Relaxed surfaces of Mg2Si (Fm-3m)

Miller indices refer to the conventional cell with roughly a = 6.3 Å. A slab's termination, or an adsorbate's site, needn't be the most stable one. Unless it was free, the lattice is the bulk crystal's, which may come from another functional.

A (111) slab (8 Mg and 4 Si atoms), relaxed in r2SCAN:
12
Lattice="4.4815 0 0 -2.2407 3.8811 0 0 0 27.1268" pbc="T T F"
Mg 2.241 1.294 7.356
Si 0 0 8.029
Mg 0 2.587 9.014
Mg 0 0 10.812
Si 0 2.587 11.737
Mg 2.241 1.294 12.648
Mg 0 2.587 14.479
Si 2.241 1.294 15.39
Mg 0 0 16.314
Mg 2.241 1.294 18.113
Si 0 0 19.098
Mg 0 2.587 19.77

A (110) slab (28 Mg and 14 Si atoms), relaxed in r2SCAN:
42
Lattice="4.4815 0 0 0 12.6755 0 0 0 30.0051" pbc="T T F"
Si 0 12.67 7.136
Mg 2.241 1.467 7.273
Mg 2.241 11.203 7.288
Mg 0 1.516 9.385
Si 2.241 3.174 9.359
Si 2.241 9.505 9.384
Mg 0 11.161 9.396
Mg 0 4.561 9.528
Mg 0 8.118 9.542
Mg 2.241 1.588 11.626
Mg 2.241 4.737 11.627
Si 0 6.336 11.574
Mg 2.241 7.93 11.642
Mg 2.241 11.098 11.641
Si 0 0.002 11.684
Mg 0 1.577 13.882
Si 2.241 3.179 13.873
Mg 0 4.741 13.876
Mg 0 7.936 13.884
Si 2.241 9.498 13.9
Mg 0 11.101 13.888
Mg 2.241 1.592 16.123
Mg 2.241 4.743 16.117
Si 0 6.346 16.105
Mg 2.241 7.909 16.121
Mg 2.241 11.104 16.129
Si 0 12.666 16.132
Si 2.241 3.166 18.321
Mg 0 1.58 18.379
Mg 0 4.746 18.364
Mg 0 7.914 18.363
Si 2.241 9.508 18.431
Mg 0 11.107 18.378
Mg 2.241 7.727 20.463
Mg 2.241 11.283 20.477
Mg 2.241 1.653 20.62
Mg 2.241 4.683 20.609
Si 0 6.339 20.621
Si 0 12.671 20.646
Mg 0 1.702 22.732
Mg 0 4.641 22.717
Si 2.241 3.174 22.869

A (331) slab (20 Mg and 10 Si atoms), relaxed in r2SCAN:
30
Lattice="4.4815 0 0 2.2407 9.7671 0 0 0 28.1328" pbc="T T F"
Mg 2.241 1.521 7.293
Si 4.481 0.036 7.484
Mg 4.481 8.437 7.931
Mg 4.481 5.005 8.802
Si 2.241 3.612 8.966
Mg 4.481 2.003 9.355
Mg 2.241 8.783 10.028
Si 4.481 7.196 10.362
Mg 2.241 5.676 10.798
Mg 2.241 2.573 11.516
Si 4.481 1.021 11.911
Mg 4.481 9.264 12.241
Mg 4.481 6.158 12.972
Si 2.241 4.639 13.35
Mg 4.481 3.074 13.704
Mg 4.481 0.011 14.429
Si 4.481 8.213 14.783
Mg 2.241 6.693 15.161
Mg 2.241 3.588 15.892
Si 4.481 2.063 16.222
Mg 2.241 0.511 16.617
Mg 4.481 7.176 17.334
Si 2.241 5.655 17.771
Mg 4.481 4.069 18.105
Mg 4.481 1.082 18.778
Si 4.481 9.24 19.166
Mg 2.241 7.846 19.331
Mg 2.241 4.414 20.201
Si 4.481 3.048 20.649
Mg 2.241 1.563 20.84
